Relaxed crystal structures

CuAuSe3S (P21/m), relaxed in r2SCAN:
{"group": "P2_1/m", "cell": {"a": 4.403, "b": 7.392, "c": 8.01, "beta": 91.3}, "sites": [["Cu", "2e", 0.4848, 0.25, 0.3304], ["Au", "2a", 0, 0, 0], ["Se", "2e", 0.5626, 0.25, 0.6335], ["Se", "4f", 0.1092, 0.0027, 0.3067], ["S", "2e", 0.6851, 0.25, 0.07]]}

BaBiCuSe3 (Pnma), relaxed in r2SCAN:
{"group": "Pnma", "cell": {"a": 12.569, "b": 4.304, "c": 11.99}, "sites": [["Ba", "4c", 0.3215, 0.25, 0.4972], ["Bi", "4c", 0.0212, 0.25, 0.6821], ["Cu", "4c", 0.2348, 0.25, 0.2103], ["Se", "4c", 0.0479, 0.25, 0.1576], ["Se", "4c", 0.377, 0.25, 0.0524], ["Se", "4c", 0.2142, 0.25, 0.7917]]}

CsCuTeSe3 (P213), relaxed in r2SCAN:
{"group": "P2_13", "cell": {"a": 9.576}, "sites": [["Cs", "4a", 0.1715, 0.1715, 0.1715], ["Cu", "4a", 0.3932, 0.3932, 0.3932], ["Te", "4a", 0.9142, 0.9142, 0.9142], ["Se", "12b", 0.4039, 0.2126, 0.5577]]}

KCuSe4 (P213), relaxed in r2SCAN:
{"group": "P2_13", "cell": {"a": 9.067}, "sites": [["K", "4a", 0.1629, 0.1629, 0.1629], ["Cu", "4a", 0.4054, 0.4054, 0.4054], ["Se", "4a", 0.919, 0.919, 0.919], ["Se", "12b", 0.4214, 0.2157, 0.5772]]}

KCuTe4 (P212121), relaxed in r2SCAN:
{"group": "P2_12_12_1", "cell": {"a": 6.048, "b": 9.473, "c": 13.881}, "sites": [["K", "4a", 0.1999, 0.0479, 0.342], ["Cu", "4a", 0.0138, 0.1423, 0.0723], ["Te", "4a", 0.0829, 0.5962, 0.9342], ["Te", "4a", 0.1624, 0.6838, 0.597], ["Te", "4a", 0.1581, 0.3568, 0.817], ["Te", "4a", 0.1308, 0.8816, 0.1067]]}

RbCuTe2Se2 (P212121), relaxed in r2SCAN:
{"group": "P2_12_12_1", "cell": {"a": 5.787, "b": 9.184, "c": 14.105}, "sites": [["Rb", "4a", 0.1718, 0.0449, 0.3351], ["Cu", "4a", 0.0258, 0.1444, 0.0663], ["Te", "4a", 0.0682, 0.6036, 0.9325], ["Se", "4a", 0.151, 0.6901, 0.5893], ["Te", "4a", 0.1533, 0.352, 0.8276], ["Se", "4a", 0.1315, 0.8927, 0.1013]]}

KCuTe2Se2 (P212121), relaxed in r2SCAN:
{"group": "P2_12_12_1", "cell": {"a": 5.79, "b": 9.297, "c": 13.288}, "sites": [["K", "4a", 0.2025, 0.0474, 0.3417], ["Cu", "4a", 0.0503, 0.1467, 0.0703], ["Te", "4a", 0.0933, 0.5987, 0.9327], ["Se", "4a", 0.1252, 0.6915, 0.5948], ["Te", "4a", 0.179, 0.3527, 0.8181], ["Se", "4a", 0.1574, 0.8976, 0.1057]]}

KCuTe2Se2 (P21), relaxed in r2SCAN:
{"group": "P2_1", "cell": {"a": 9.465, "b": 13.094, "c": 5.816, "beta": 95.17}, "sites": [["K", "2a", 0.0244, 0.3417, 0.9605], ["K", "2a", 0.424, 0.6552, 0.4731], ["Cu", "2a", 0.1462, 0.0698, 0.8012], ["Cu", "2a", 0.3518, 0.928, 0.325], ["Te", "2a", 0.6027, 0.9339, 0.8897], ["Te", "2a", 0.908, 0.0668, 0.3168], ["Se", "2a", 0.6959, 0.595, 0.8517], ["Se", "2a", 0.8041, 0.4031, 0.3706], ["Te", "2a", 0.3601, 0.8181, 0.9536], ["Te", "2a", 0.1507, 0.1841, 0.4336], ["Se", "2a", 0.901, 0.1022, 0.8787], ["Se", "2a", 0.5983, 0.8907, 0.4608]]}

RbCuTeSe3 (P212121), relaxed in r2SCAN:
{"group": "P2_12_12_1", "cell": {"a": 5.633, "b": 8.847, "c": 14.053}, "sites": [["Rb", "4a", 0.1791, 0.0441, 0.3206], ["Cu", "4a", 0.0192, 0.1395, 0.0621], ["Te", "4a", 0.0898, 0.596, 0.943], ["Se", "4a", 0.1539, 0.6911, 0.594], ["Se", "4a", 0.1454, 0.3555, 0.837], ["Se", "4a", 0.1377, 0.8792, 0.0924]]}

CsCuTe2S2 (P212121), relaxed in r2SCAN:
{"group": "P2_12_12_1", "cell": {"a": 5.665, "b": 9.146, "c": 14.933}, "sites": [["Cs", "4a", 0.1274, 0.0453, 0.3305], ["Cu", "4a", 0.0021, 0.1478, 0.0583], ["Te", "4a", 0.0043, 0.6184, 0.9249], ["S", "4a", 0.1708, 0.7051, 0.5775], ["Te", "4a", 0.1185, 0.3508, 0.843], ["S", "4a", 0.0888, 0.9114, 0.0987]]}

CsCuTe2SeS (P212121), relaxed in r2SCAN:
{"group": "P2_12_12_1", "cell": {"a": 5.727, "b": 9.417, "c": 14.685}, "sites": [["Cs", "4a", 0.1686, 0.0374, 0.3317], ["Cu", "4a", 0.0372, 0.1507, 0.0575], ["Te", "4a", 0.0681, 0.6111, 0.9371], ["S", "4a", 0.1357, 0.7115, 0.58], ["Te", "4a", 0.1559, 0.3567, 0.8432], ["Se", "4a", 0.1277, 0.9, 0.0914]]}
